Relaxed structures: Im-3m Ta(110) on Fm-3m CaS(100)

10 cells of Ta(110) on 5 of CaS(100), with [1-13] along [001]; the film is strained by +4.3% and +0.9% in the plane and −3.0% along its normal. The learned potential PET-MAD placed the film on the substrate, for up to three pairs of terminations. DFT then relaxed up to 6 Å on each side of the interface, with the rest of the substrate held and the rest of the film rigid, and the same atoms of each slab alone.

The interface (Ca35S35Ta50), relaxed in r2SCAN+rVV10:
120
Lattice="4.0193 4.0193 0 -12.0579 8.0386 0 0 0 43.2" pbc="T T F"
S -2.006 2.008 7.255
Ca -4.016 4.017 7.336
Ca 0.003 4.017 7.336
S -6.026 6.027 7.255
S -2.006 6.027 7.255
Ca -12.054 8.036 7.336
Ca -8.035 8.036 7.336
Ca -4.016 8.036 7.336
S -10.045 10.046 7.255
S -6.026 10.046 7.255
S 0 -0.001 10.13
Ca -2.007 2.009 10.095
S -4.019 4.019 10.13
S 0 4.019 10.13
Ca -6.027 6.028 10.095
Ca -2.007 6.028 10.095
S -8.038 8.038 10.13
S -4.019 8.038 10.13
Ca -10.046 10.047 10.095
Ca -6.027 10.048 10.095
Ca 0 0 12.952
S -2.01 2.01 12.952
S 2.01 2.01 12.952
Ca -4.019 4.019 12.952
Ca 0 4.019 12.952
S -6.029 6.029 12.952
S -2.01 6.029 12.952
Ca -8.039 8.039 12.952
Ca -4.019 8.039 12.952
S -6.029 10.048 12.952
S 0 0 15.794
Ca -2.01 2.01 15.794
Ca 2.01 2.01 15.794
S -4.019 4.019 15.794
S 0 4.019 15.794
Ca -6.029 6.029 15.794
Ca -2.01 6.029 15.794
S -8.039 8.039 15.794
S -4.019 8.039 15.794
Ca -6.029 10.048 15.794
Ca 0 0 18.636
S -2.01 2.01 18.636
S 2.01 2.01 18.636
Ca -4.019 4.019 18.636
Ca 0 4.019 18.636
S -6.029 6.029 18.636
S -2.01 6.029 18.636
Ca -8.039 8.039 18.636
Ca -4.019 8.039 18.636
S -6.029 10.048 18.636
S 0.013 0.05 21.427
Ca -1.994 2.015 21.439
Ca -2.025 6.024 21.44
S -4.032 7.989 21.427
S -3.999 3.982 21.507
S -0.019 4.057 21.506
Ca -6.073 6.011 21.458
S -8.038 8.039 21.476
Ca -6.029 10.048 21.529
Ca -10.003 10.066 21.458
S 2.112 2.123 24.195
S -6.131 5.917 24.194
Ca -4.101 7.964 24.186
Ca -11.976 8.114 24.186
Ca 0.058 3.978 24.295
Ca -4.076 4.063 24.296
Ca -8.039 8.039 24.352
S -6.029 10.048 24.531
S -1.973 2.09 24.937
S -2.044 5.951 24.937
Ta -6.367 5.734 26.767
Ta -9.708 10.347 26.768
Ta -2.008 4.022 26.934
Ta -0.327 1.587 27.03
Ta -3.691 6.455 27.03
Ta -5.134 8.908 27.008
Ta -6.921 11.193 27.009
Ta 0.909 4.832 27.143
Ta -0.908 7.23 27.145
Ta -8.036 8.041 27.359
Ta -2.607 2.439 29.23
Ta 3.001 4.002 29.202
Ta -1.409 5.603 29.23
Ta -5.816 7.256 29.212
Ta -2.998 8.06 29.202
Ta -10.259 8.826 29.212
Ta 0.211 3.183 29.252
Ta -4.228 4.86 29.252
Ta -8.643 6.388 29.293
Ta -7.431 9.694 29.294
Ta -0.4 1.61 31.501
Ta 2.413 2.414 31.501
Ta -4.822 3.217 31.501
Ta -2.008 4.021 31.501
Ta 0.805 4.825 31.501
Ta -6.429 5.629 31.501
Ta -3.616 6.433 31.501
Ta -10.851 7.237 31.501
Ta -8.037 8.041 31.501
Ta -5.224 8.845 31.501
Ta -2.61 2.413 33.807
Ta 0.203 3.217 33.807
Ta 3.017 4.02 33.807
Ta -4.218 4.824 33.807
Ta -1.404 5.628 33.807
Ta -8.639 6.432 33.807
Ta -5.826 7.236 33.807
Ta -3.012 8.04 33.807
Ta -10.247 8.844 33.807
Ta -7.433 9.647 33.807
Ta -0.397 1.607 35.932
Ta -4.818 3.214 35.932
Ta -2.004 4.018 35.932
Ta 0.809 4.822 35.932
Ta -6.426 5.626 35.932
Ta -3.612 6.43 35.932
Ta -10.847 7.234 35.932
Ta -8.033 8.037 35.932
Ta -5.22 8.841 35.932
Ta -9.641 10.449 35.932

The strained slab of Im-3m Ta(110) alone (Ta50), relaxed in r2SCAN+rVV10:
50
Lattice="4.0193 4.0193 0 -12.0579 8.0386 0 0 0 22.4" pbc="T T F"
Ta -0.399 1.613 6.778
Ta 2.415 2.415 6.779
Ta -4.819 3.219 6.779
Ta -2.005 4.025 6.778
Ta 0.807 4.826 6.778
Ta -6.429 5.63 6.778
Ta -3.615 6.436 6.779
Ta -10.849 7.24 6.779
Ta -8.034 8.042 6.778
Ta -5.221 8.848 6.778
Ta -2.609 2.416 8.937
Ta 0.205 3.22 8.938
Ta 3.018 4.024 8.937
Ta -4.217 4.827 8.937
Ta -1.403 5.631 8.938
Ta -8.638 6.435 8.938
Ta -5.824 7.239 8.937
Ta -3.011 8.043 8.938
Ta -10.246 8.847 8.937
Ta -7.432 9.65 8.937
Ta -0.399 1.612 11.2
Ta 2.414 2.416 11.2
Ta -4.821 3.22 11.2
Ta -2.007 4.024 11.2
Ta 0.807 4.827 11.2
Ta -6.428 5.631 11.2
Ta -3.615 6.435 11.2
Ta -10.85 7.239 11.2
Ta -8.036 8.043 11.2
Ta -5.223 8.847 11.2
Ta -2.609 2.415 13.506
Ta 0.204 3.219 13.506
Ta 3.018 4.023 13.506
Ta -4.217 4.827 13.506
Ta -1.403 5.63 13.506
Ta -8.638 6.434 13.506
Ta -5.824 7.238 13.506
Ta -3.011 8.042 13.506
Ta -10.246 8.846 13.506
Ta -7.432 9.65 13.506
Ta -0.396 1.609 15.631
Ta -4.817 3.217 15.631
Ta -2.003 4.021 15.631
Ta 0.81 4.824 15.631
Ta -6.425 5.628 15.631
Ta -3.611 6.432 15.631
Ta -10.846 7.236 15.631
Ta -8.032 8.04 15.631
Ta -5.219 8.844 15.631
Ta -9.64 10.451 15.631
